Relaxed structures: Cmc21 BaMgF4(010) on Pm-3m BaSnO3(100)

3 cells of BaMgF4(010) on 4 of BaSnO3(100), with [100] along [010]; the film is strained by +0.4% and −4.6% in the plane and +1.9% along its normal. The learned potential PET-MAD placed the film on the substrate, for up to three pairs of terminations. DFT then relaxed up to 6 Å on each side of the interface, with the rest of the substrate held and the rest of the film rigid, and the same atoms of each slab alone.

The interface (38 Ba, 72 F, 18 Mg, 60 O and 20 Sn atoms), relaxed in r2SCAN+rVV10:
208
Lattice="4.1233 0 0 0 16.4931 0 0 0 56" pbc="T T F"
O 2.059 2.06 7.542
O 2.059 6.183 7.542
O 2.059 10.307 7.542
O 2.059 14.43 7.542
Ba 0.001 -0.001 7.666
Ba 0.001 4.122 7.666
Ba 0.001 8.245 7.666
Ba 0.001 12.369 7.666
O 0 2.06 9.602
Sn 2.061 2.059 9.581
O 2.062 4.122 9.602
O 0 6.183 9.602
Sn 2.061 6.183 9.581
O 2.062 8.245 9.602
O 0 10.306 9.602
Sn 2.061 10.306 9.581
O 2.062 12.368 9.602
O 0 14.43 9.602
Sn 2.061 14.429 9.581
O 2.062 16.491 9.602
O 2.061 2.062 11.652
Ba 4.121 4.12 11.681
O 2.061 6.185 11.652
Ba 4.121 8.244 11.681
O 2.061 10.309 11.652
Ba 4.121 12.367 11.681
O 2.061 14.432 11.652
Ba 4.121 16.49 11.681
O 2.062 0 13.715
O 0 2.062 13.715
Sn 2.062 2.062 13.715
O 2.062 4.123 13.715
O 0 6.185 13.715
Sn 2.062 6.185 13.715
O 2.062 8.246 13.715
O 0 10.308 13.715
Sn 2.062 10.308 13.715
O 2.062 12.37 13.715
O 0 14.431 13.715
Sn 2.062 14.431 13.715
Ba 0 0 15.777
O 2.062 2.062 15.777
Ba 0 4.123 15.777
O 2.062 6.185 15.777
Ba 0 8.246 15.777
O 2.062 10.308 15.777
Ba 0 12.37 15.777
O 2.062 14.431 15.777
O 2.062 0 17.838
O 0 2.062 17.838
Sn 2.062 2.062 17.838
O 2.062 4.123 17.838
O 0 6.185 17.838
Sn 2.062 6.185 17.838
O 2.062 8.246 17.838
O 0 10.308 17.838
Sn 2.062 10.308 17.838
O 2.062 12.37 17.838
O 0 14.431 17.838
Sn 2.062 14.431 17.838
Ba 0 0 19.9
O 2.062 2.062 19.9
Ba 0 4.123 19.9
O 2.062 6.185 19.9
Ba 0 8.246 19.9
O 2.062 10.308 19.9
Ba 0 12.37 19.9
O 2.062 14.431 19.9
O 2.062 4.113 21.946
Sn 2.062 6.185 21.949
O 2.062 8.241 21.94
O 2.062 0.012 21.961
O 0 2.063 21.987
Sn 2.062 2.065 21.955
O 0 6.172 21.96
O 0 10.307 21.958
Sn 2.062 10.307 21.97
O 2.062 12.375 21.952
O 0 14.448 21.963
Sn 2.062 14.43 21.953
O 2.062 2.079 24.043
Ba 0 4.159 24.03
O 2.062 6.083 23.995
Ba 0.001 8.281 24.019
O 2.062 10.301 24.032
Ba 0.001 12.305 24.046
O 2.062 14.536 24.003
Ba 0 16.477 24.033
O 2.063 8.249 25.746
O 2.063 12.319 25.805
Sn 2.062 6.275 26.025
Sn 2.062 14.317 26.01
Sn 2.062 2.094 26.056
O 0.001 6.112 26.141
O 0.001 14.504 26.056
O 2.063 0.022 26.228
O 0.001 2.107 26.249
O 2.063 4.186 26.189
Sn 2.063 10.269 26.157
O 0.001 10.303 26.331
F 2.063 2.466 28.124
F 2.063 14.403 28.086
F 2.063 6.191 28.211
F 2.063 9.133 28.212
Ba 0.001 16.21 28.213
Ba 0.001 4.377 28.303
F 2.063 11.684 28.456
Ba 0.002 10.422 29.349
F 2.063 0.254 29.478
F 0.002 7.644 29.599
Mg 2.064 7.632 29.614
F 0.002 13.15 29.67
Mg 2.064 13.21 29.674
F 0.002 2.142 29.856
Mg 2.063 2.073 30.022
F 2.064 3.978 30.403
F 2.064 9.214 30.805
F 2.065 14.569 30.974
F 2.064 11.904 31.164
F 2.064 6.583 31.269
F 2.065 1.37 31.718
F 0.003 4.843 32.24
Mg 2.065 4.878 32.247
F 0.003 10.392 32.23
F 0.003 15.937 32.294
Mg 2.065 15.941 32.304
Mg 2.065 10.396 32.378
Ba 0.003 13.109 33.126
Ba 0.003 7.479 33.207
Ba 0.003 1.993 33.334
F 2.065 3.471 33.588
F 2.065 8.968 33.588
F 2.065 14.466 33.588
F 2.066 0.571 33.928
F 2.066 6.069 33.928
F 2.066 11.567 33.928
F 0.005 3.32 35.494
F 0.005 8.818 35.494
F 0.005 14.316 35.494
F 0.004 0.723 35.834
F 0.004 6.221 35.834
F 0.004 11.719 35.834
Ba 2.066 4.775 36.221
Ba 2.066 10.273 36.221
Ba 2.066 15.77 36.221
Mg 0.005 2.175 37.063
Mg 0.005 7.672 37.063
Mg 0.005 13.17 37.063
F 2.066 2.159 37.158
F 2.066 7.656 37.158
F 2.066 13.154 37.158
F 0.004 3.872 38.012
F 0.004 9.369 38.012
F 0.004 14.867 38.012
F 0.005 1.123 38.669
F 0.005 6.621 38.669
F 0.005 12.119 38.669
F 2.066 4.907 39.522
F 2.066 10.405 39.522
F 2.066 15.902 39.522
Mg 0.004 4.924 39.617
Mg 0.004 10.421 39.617
Mg 0.004 15.919 39.617
Ba 2.065 2.026 40.458
Ba 2.065 7.524 40.458
Ba 2.065 13.021 40.458
F 0.003 3.471 40.846
F 0.003 8.968 40.846
F 0.003 14.466 40.846
F 0.004 0.571 41.186
F 0.004 6.069 41.186
F 0.004 11.567 41.186
F 2.066 3.32 42.751
F 2.066 8.818 42.751
F 2.066 14.316 42.751
F 2.065 0.723 43.091
F 2.065 6.221 43.091
F 2.065 11.719 43.091
Ba 0.004 4.775 43.478
Ba 0.004 10.273 43.478
Ba 0.004 15.77 43.478
Mg 2.067 2.171 44.319
Mg 2.067 7.668 44.319
Mg 2.067 13.166 44.319
F 0.005 2.148 44.431
F 0.005 7.645 44.431
F 0.005 13.143 44.431
F 2.065 3.838 45.318
F 2.065 9.335 45.318
F 2.065 14.833 45.318
F 2.065 1.057 45.886
F 2.065 6.555 45.886
F 2.065 12.053 45.886
F 0.003 4.874 46.828
F 0.003 10.372 46.828
F 0.003 15.87 46.828
Mg 2.066 4.899 46.962
Mg 2.066 10.397 46.962
Mg 2.066 15.895 46.962
Ba 4.123 2.011 47.588
Ba 4.123 7.509 47.588
Ba 4.123 13.007 47.588
F 2.063 3.389 48.101
F 2.063 8.886 48.101
F 2.063 14.384 48.101
F 2.064 0.644 48.435
F 2.064 6.142 48.435
F 2.064 11.64 48.435

The strained slab of Cmc21 BaMgF4(010) alone (18 Ba, 72 F and 18 Mg atoms), relaxed in r2SCAN+rVV10:
108
Lattice="4.1233 0 0 0 16.4931 0 0 0 33.6" pbc="T T F"
F 2.068 3.404 6.713
F 2.068 8.901 6.712
F 2.068 14.398 6.712
F 2.068 0.651 7.037
F 2.068 6.149 7.038
F 2.068 11.647 7.038
Ba 0.006 4.773 7.553
Ba 0.006 10.271 7.553
Ba 0.006 15.769 7.552
Mg 2.068 2.16 8.175
Mg 2.068 7.658 8.175
Mg 2.068 13.156 8.175
F 0.006 2.132 8.323
F 0.007 7.63 8.324
F 0.007 13.128 8.324
F 2.068 3.806 9.263
F 2.069 9.304 9.263
F 2.069 14.802 9.262
F 2.068 1.094 9.821
F 2.069 6.592 9.821
F 2.069 12.09 9.821
F 0.007 4.903 10.711
F 0.007 10.401 10.711
F 0.007 15.899 10.711
Mg 2.069 4.926 10.822
Mg 2.069 10.424 10.822
Mg 2.069 15.921 10.822
Ba 0.007 2.038 11.64
Ba 0.007 7.535 11.641
Ba 0.007 13.033 11.641
F 2.069 3.477 12.049
F 2.069 8.975 12.049
F 2.069 14.472 12.049
F 2.07 0.577 12.389
F 2.07 6.075 12.389
F 2.07 11.573 12.389
F 0.009 3.326 13.954
F 0.009 8.824 13.954
F 0.009 14.322 13.954
F 0.007 0.729 14.294
F 0.007 6.227 14.294
F 0.007 11.725 14.294
Ba 2.07 4.781 14.681
Ba 2.07 10.279 14.681
Ba 2.07 15.776 14.681
Mg 0.009 2.18 15.524
Mg 0.009 7.678 15.524
Mg 0.009 13.176 15.524
F 2.07 2.165 15.619
F 2.07 7.662 15.619
F 2.07 13.16 15.619
F 0.008 3.878 16.473
F 0.008 9.375 16.473
F 0.008 14.873 16.473
F 0.009 1.129 17.129
F 0.009 6.627 17.129
F 0.009 12.125 17.129
F 2.07 4.913 17.982
F 2.07 10.411 17.982
F 2.07 15.908 17.982
Mg 0.008 4.93 18.077
Mg 0.008 10.427 18.077
Mg 0.008 15.925 18.077
Ba 2.069 2.032 18.919
Ba 2.069 7.53 18.919
Ba 2.069 13.027 18.919
F 0.007 3.477 19.306
F 0.007 8.975 19.306
F 0.007 14.472 19.306
F 0.008 0.577 19.647
F 0.008 6.075 19.647
F 0.008 11.573 19.647
F 2.07 3.326 21.212
F 2.07 8.824 21.212
F 2.07 14.322 21.212
F 2.069 0.729 21.552
F 2.069 6.227 21.552
F 2.069 11.725 21.552
Ba 0.008 4.781 21.939
Ba 0.008 10.279 21.939
Ba 0.008 15.776 21.939
Mg 2.071 2.177 22.78
Mg 2.071 7.674 22.78
Mg 2.071 13.172 22.78
F 0.009 2.154 22.891
F 0.009 7.651 22.891
F 0.009 13.149 22.891
F 2.069 3.844 23.779
F 2.069 9.341 23.779
F 2.069 14.839 23.779
F 2.069 1.063 24.346
F 2.069 6.561 24.346
F 2.069 12.059 24.346
F 0.007 4.88 25.289
F 0.007 10.378 25.289
F 0.007 15.876 25.289
Mg 2.07 4.905 25.423
Mg 2.07 10.403 25.423
Mg 2.07 15.9 25.423
Ba 0.004 2.018 26.049
Ba 0.004 7.515 26.049
Ba 0.004 13.013 26.049
F 2.067 3.394 26.561
F 2.067 8.892 26.561
F 2.067 14.39 26.561
F 2.068 0.65 26.896
F 2.068 6.148 26.896
F 2.068 11.646 26.896

The interface (38 Ba, 72 F, 18 Mg, 60 O and 20 Sn atoms), relaxed in r2SCAN+rVV10:
208
Lattice="4.1233 0 0 0 16.4931 0 0 0 56" pbc="T T F"
Sn 2.06 2.06 7.509
O 4.122 2.059 7.49
O 2.064 4.122 7.49
Sn 2.06 6.184 7.509
O 4.122 6.182 7.49
O 2.064 8.245 7.49
Sn 2.06 10.307 7.509
O 4.122 10.305 7.49
O 2.064 12.368 7.49
Sn 2.06 14.43 7.509
O 4.122 14.429 7.49
O 2.064 16.491 7.49
O 2.062 2.061 9.535
Ba 4.122 4.12 9.482
O 2.062 6.184 9.535
Ba 4.122 8.243 9.482
O 2.062 10.307 9.535
Ba 4.122 12.366 9.482
O 2.062 14.43 9.535
Ba 4.122 16.49 9.482
O 0.001 2.061 11.591
Sn 2.062 2.06 11.597
O 2.064 4.122 11.592
O 0.001 6.184 11.591
Sn 2.062 6.183 11.597
O 2.064 8.245 11.592
O 0.001 10.308 11.591
Sn 2.062 10.306 11.597
O 2.064 12.368 11.592
O 0.001 14.431 11.591
Sn 2.062 14.43 11.597
O 2.064 16.491 11.592
Ba 0 0 13.652
O 2.062 2.062 13.652
Ba 0 4.123 13.652
O 2.062 6.185 13.652
Ba 0 8.246 13.652
O 2.062 10.308 13.652
Ba 0 12.37 13.652
O 2.062 14.431 13.652
O 2.062 0 15.713
O 0 2.062 15.713
Sn 2.062 2.062 15.713
O 2.062 4.123 15.713
O 0 6.185 15.713
Sn 2.062 6.185 15.713
O 2.062 8.246 15.713
O 0 10.308 15.713
Sn 2.062 10.308 15.713
O 2.062 12.37 15.713
O 0 14.431 15.713
Sn 2.062 14.431 15.713
Ba 0 0 17.775
O 2.062 2.062 17.775
Ba 0 4.123 17.775
O 2.062 6.185 17.775
Ba 0 8.246 17.775
O 2.062 10.308 17.775
Ba 0 12.37 17.775
O 2.062 14.431 17.775
O 2.062 0 19.837
O 0 2.062 19.837
Sn 2.062 2.062 19.837
O 2.062 4.123 19.837
O 0 6.185 19.837
Sn 2.062 6.185 19.837
O 2.062 8.246 19.837
O 0 10.308 19.837
Sn 2.062 10.308 19.837
O 2.062 12.37 19.837
O 0 14.431 19.837
Sn 2.062 14.431 19.837
Ba 0 8.246 21.841
Ba 4.123 0.002 21.914
O 2.062 2.016 21.93
Ba 4.123 4.104 21.868
O 2.062 6.163 21.865
O 2.062 10.338 21.871
Ba 0 12.388 21.873
O 2.062 14.472 21.937
O 2.062 8.24 23.837
O 2.062 4.129 23.898
O 0 6.194 23.863
Sn 2.062 6.2 23.906
O 0 10.29 23.858
Sn 2.061 10.278 23.918
O 2.062 12.365 23.934
O 0 2.06 24.005
Sn 2.062 2.086 24.039
O 0 14.436 24.01
Sn 2.062 14.425 24.05
O 2.062 0.008 24.113
Ba 4.123 4.293 25.824
Ba 4.122 8.226 25.838
Ba 4.122 12.205 25.794
O 2.062 6.219 25.929
O 2.062 10.217 25.95
Ba 4.122 0.022 25.979
O 2.062 2.228 26.121
O 2.062 14.348 26.148
F 0 1.397 28.27
F 0 7.082 28.337
F 0 12.489 28.323
F 0 4.31 28.553
F 0 9.81 28.63
F 0 15.373 28.578
Ba 2.062 2.793 28.785
Ba 2.062 13.962 28.821
Ba 2.061 8.465 29.278
Mg 0 5.776 29.787
Mg 0 11.312 29.835
Mg 0 0.296 29.869
F 2.062 0.25 29.878
F 2.062 5.781 29.881
F 2.062 11.271 29.921
F 0 2.006 30.775
F 0 12.986 30.822
F 0 7.436 30.872
F 0 4.744 31.434
F 0 10.199 31.42
F 0 15.752 31.47
F 2.062 8.539 32.294
Mg 0 3.046 32.399
F 2.062 3.013 32.365
Mg 0 8.543 32.445
Mg 0 14.049 32.415
F 2.062 14.021 32.378
Ba 2.062 0.155 33.283
Ba 2.062 5.631 33.256
Ba 2.062 11.177 33.258
F 0 1.6 33.654
F 0 7.097 33.654
F 0 12.595 33.654
F 0 4.198 33.995
F 0 9.695 33.995
F 0 15.193 33.995
F 2.063 1.449 35.56
F 2.063 6.947 35.56
F 2.063 12.444 35.56
F 2.062 4.35 35.9
F 2.062 9.847 35.9
F 2.062 15.345 35.9
Ba 0.001 2.904 36.287
Ba 0.001 8.402 36.287
Ba 0.001 13.899 36.287
Mg 2.063 0.303 37.129
Mg 2.063 5.801 37.129
Mg 2.063 11.299 37.129
F 0.001 0.287 37.224
F 0.001 5.785 37.224
F 0.001 11.283 37.224
F 2.062 2.001 38.078
F 2.062 7.498 38.078
F 2.062 12.996 38.078
F 2.063 4.75 38.735
F 2.063 10.248 38.735
F 2.063 15.745 38.735
F 0 3.036 39.588
F 0 8.534 39.588
F 0 14.031 39.588
Mg 2.062 3.053 39.683
Mg 2.062 8.55 39.683
Mg 2.062 14.048 39.683
Ba 0 0.155 40.524
Ba 0 5.652 40.524
Ba 0 11.15 40.524
F 2.062 1.6 40.912
F 2.062 7.097 40.912
F 2.062 12.595 40.912
F 2.062 4.198 41.252
F 2.062 9.695 41.252
F 2.062 15.193 41.252
F 0.001 1.449 42.817
F 0.001 6.947 42.817
F 0.001 12.444 42.817
F 0 4.35 43.157
F 0 9.847 43.157
F 0 15.345 43.157
Ba 2.062 2.904 43.544
Ba 2.062 8.402 43.544
Ba 2.062 13.899 43.544
Mg 0.002 0.299 44.385
Mg 0.002 5.797 44.385
Mg 0.002 11.295 44.385
F 2.063 0.277 44.497
F 2.063 5.774 44.497
F 2.063 11.272 44.497
F 0 1.967 45.384
F 0 7.464 45.384
F 0 12.962 45.384
F 0 4.684 45.952
F 0 10.182 45.952
F 0 15.679 45.952
F 2.061 3.003 46.894
F 2.061 8.501 46.894
F 2.061 13.998 46.894
Mg 0 3.028 47.028
Mg 0 8.526 47.028
Mg 0 14.023 47.028
Ba 2.058 0.14 47.654
Ba 2.058 5.638 47.654
Ba 2.058 11.136 47.654
F 4.122 1.517 48.167
F 4.122 7.015 48.167
F 4.122 12.513 48.167
F 4.122 4.271 48.501
F 4.122 9.769 48.501
F 4.122 15.267 48.501
